Relaxed point defects in Sn3WO6 (C2/c)

Each is one defect in a periodic cell, named by the atoms that it adds and removes. Nearby atoms may have rearranged, and its site needn't be the most stable one. Unless it was free, the lattice is the bulk crystal's, which may come from another functional.

One interstitial P atom (O72PSn36W12, charge +2, atomic moments summing to 0.7 μB), loosely relaxed in r2SCAN+rVV10:
121
Lattice="12.6835 0 0.1274 6.3418 12.0602 0.0637 -5.1439 0 12.6897" pbc="T T T"
O 8.532 1.1 0.486
O 15.001 4.911 0.51
O 13.179 6.98 0.607
O 8.641 8.779 0.587
O 6.82 10.914 0.578
O 2.386 1.114 0.764
O 6.506 2.989 0.791
O 15.094 9.323 0.893
O 8.809 4.76 1.054
O 6.351 7.315 1.088
O 12.888 3.314 1.153
W 6.9 9.113 1.248
O 12.906 11.353 1.164
W 6.871 1.167 1.289
W 13.328 5.196 1.269
Sn 0.372 0.97 1.463
Sn 3.582 2.778 1.497
Sn 10.427 7.35 1.53
O 11.389 5.355 1.635
Sn 3.652 7.694 1.631
Sn 13.103 9.189 1.624
O 4.955 9.359 1.589
Sn 16.344 11.007 1.606
O 4.91 1.161 1.683
Sn 5.84 5.003 1.722
Sn 10.518 3.397 1.821
Sn 9.993 11.531 1.763
P 8.39 5.706 2.253
O 13.836 5.445 2.936
O 7.386 9.326 2.922
O 7.394 1.344 2.963
O 2.696 1.227 3.552
O 8.995 5.054 3.562
O 15.422 9.262 3.662
Sn 0.127 3.468 4.702
O 11.456 5.114 4.804
Sn 6.449 7.487 4.832
Sn 9.723 0.9 4.941
O 5.141 1.122 4.881
Sn 6.44 2.771 4.913
Sn 3.373 5.004 4.877
O 5.159 9.142 4.887
Sn 12.747 11.49 4.865
Sn 12.75 6.819 4.966
Sn 9.72 9.059 4.958
Sn 6.413 10.848 4.972
W 3.18 1.014 5.234
W 3.199 9.033 5.222
O 3.587 7.174 5.372
O 9.953 11.201 5.446
O 9.916 3.11 5.462
W 9.578 4.973 5.457
O 1.334 5.138 5.597
O 7.708 1.086 5.687
O 7.706 9.143 5.709
O 3.332 2.802 5.854
O 9.711 6.804 5.886
O 3.377 10.833 5.857
O 1.506 0.739 5.967
O 7.829 4.804 5.976
O 14.187 8.817 6.063
O -0.414 3.146 6.71
O 5.95 7.134 6.843
O 4.069 5.125 6.94
O 12.309 11.178 6.898
O 10.436 1.072 7.037
O 10.44 9.155 7.013
O 6.081 2.838 7.172
O 12.408 6.88 7.239
O 6.08 10.877 7.216
O 10.209 4.781 7.329
O 3.884 0.764 7.41
O 3.875 8.778 7.404
W 10.608 2.839 7.604
W 4.254 6.914 7.579
W 10.61 10.977 7.64
Sn 0.978 5.183 7.839
Sn 7.35 1.132 7.879
Sn 4.037 2.981 7.894
O 2.302 6.828 7.903
Sn 7.345 9.188 7.916
Sn 4.045 10.944 7.931
Sn 1.028 0.457 8.039
O 8.674 2.833 7.974
Sn 10.405 7.078 7.953
O 8.667 10.844 7.993
Sn 7.306 4.458 8.075
Sn 13.715 8.523 8.11
O -1.543 2.713 9.145
O 4.735 6.687 9.258
O 11.125 10.773 9.309
O 6.567 2.879 9.947
O 0.236 6.811 9.919
O 6.549 10.936 9.992
Sn 3.979 0.675 11.176
Sn -2.387 1.174 11.208
Sn 10.37 4.55 11.186
Sn 3.789 8.504 11.185
O 9.04 2.904 11.273
Sn 0.907 3.092 11.346
Sn 7.279 7.103 11.265
Sn 10.25 9.37 11.307
O 9 11.086 11.316
Sn 4.048 5.165 11.401
O 2.621 6.734 11.407
Sn 13.613 11.114 11.35
W 7.119 3.036 11.613
W 0.655 7.039 11.614
O 1.229 8.868 11.709
W 7.048 11.116 11.67
O 1.027 0.931 11.823
O 7.463 4.894 11.774
O -1.139 2.867 11.959
O 5.245 6.956 12.093
O 11.574 11.038 12.091
O 7.3 1.212 12.22
O 7.284 9.312 12.246
O 0.56 5.242 12.315
O 5.446 3.182 12.425
O 11.648 7.46 12.372
O 5.356 11.258 12.423

One interstitial P atom (O72PSn36W12, charge +4, atomic moments summing to 0.7 μB), loosely relaxed in r2SCAN+rVV10:
121
Lattice="12.6835 0 0.1274 6.3418 12.0602 0.0637 -5.1439 0 12.6897" pbc="T T T"
O 8.545 0.735 0.485
O 15.089 4.995 0.518
O 8.543 8.778 0.533
O 6.739 2.837 0.618
O 13.047 6.903 0.558
O 6.721 10.895 0.636
O 2.321 1.066 0.794
O 8.623 5.245 0.839
W 13.372 5.074 0.878
O 14.968 9.208 0.937
O 12.999 3.247 1.086
O 6.424 7.228 1.092
O 12.746 11.233 1.124
W 6.856 1.034 1.228
W 6.753 9.104 1.265
Sn 9.665 7.158 1.446
Sn 3.578 2.767 1.508
Sn 0.324 0.947 1.558
O 4.914 1.162 1.581
Sn 6.564 5.039 1.586
Sn 12.938 9.071 1.628
O 4.879 9.237 1.638
Sn 16.211 10.949 1.595
Sn 9.718 3.56 1.742
Sn 3.541 7.58 1.697
Sn 10.013 11.503 1.736
O 11.278 5.165 1.908
O 7.366 1.199 2.901
O 13.437 5.463 2.863
O 7.347 9.253 2.912
P 11.916 5.786 3.229
O 2.8 1.215 3.552
O 8.975 5.253 3.687
O 15.382 9.249 3.759
O 11.543 4.891 4.449
Sn 0.544 3.403 4.838
Sn 6.522 7.545 4.821
O 5.224 1.175 4.891
Sn 9.841 9.057 4.91
O 5.189 9.246 4.872
Sn 12.845 11.539 4.876
Sn 9.797 1 4.952
Sn 6.517 2.815 4.976
Sn 3.518 5.069 4.962
Sn 6.603 10.925 4.988
W 3.289 1.033 5.236
W 3.34 9.123 5.261
W 9.429 5.068 5.381
Sn 13.075 7.201 5.361
O 9.821 3.226 5.509
O 3.639 7.241 5.455
O 10.032 11.243 5.452
O 7.787 1.125 5.673
O 1.438 5.274 5.706
O 7.813 9.157 5.675
O 9.954 6.845 5.801
O 1.569 0.787 5.946
O 3.389 2.849 5.866
O 16 10.891 6.024
O 7.801 5.064 6.149
O 14.184 8.767 6.143
O -0.342 3.157 6.674
O 5.989 7.374 6.876
O 12.388 11.278 6.933
O 10.448 1.184 7.026
O 4.244 5.217 6.991
O 10.572 9.188 6.969
O 6.148 2.843 7.217
O 6.162 10.9 7.165
O 10.371 4.872 7.32
O 3.923 0.787 7.417
O 12.507 6.99 7.364
O 3.811 8.87 7.44
W 10.645 2.986 7.561
W 4.33 6.997 7.611
W 10.694 10.979 7.635
Sn 7.493 1.156 7.894
Sn 4.102 2.928 7.942
Sn 10.431 7.097 7.933
Sn 7.434 9.185 7.915
Sn 1.137 0.481 8.011
O 8.72 2.948 8.013
Sn 1.024 5.248 7.989
O 2.387 6.846 8.026
O 8.745 10.863 7.964
Sn 4.159 11.051 7.963
Sn 7.281 4.482 8.197
Sn 1.264 8.63 8.151
O -1.523 2.903 9.136
O 4.83 6.849 9.292
O 11.169 10.736 9.311
O 0.105 6.816 9.932
O 6.454 10.819 9.95
O 6.436 2.723 10.035
Sn 10.397 4.316 10.933
Sn 3.853 0.43 11.109
Sn 3.675 8.599 11.122
Sn 0.884 2.949 11.241
O 2.537 6.829 11.226
Sn 7.077 7.23 11.238
Sn -2.477 1.029 11.297
O 8.91 2.836 11.253
Sn 3.922 5.228 11.281
O 8.892 10.838 11.282
Sn 13.491 10.984 11.348
Sn 10.202 9.137 11.384
W 0.599 6.968 11.617
W 6.964 11.02 11.618
O 1.064 0.804 11.721
W 7.002 2.876 11.688
O 7.449 4.863 11.836
O 1.114 8.856 11.772
O -1.178 2.765 11.914
O 5.101 6.965 12.051
O 11.476 10.855 12.097
O 0.675 5.194 12.231
O 7.086 1.138 12.321
O -1.059 7.379 12.337
O 7.036 9.214 12.266
O 5.259 11.316 12.343
O 5.397 3.358 12.491
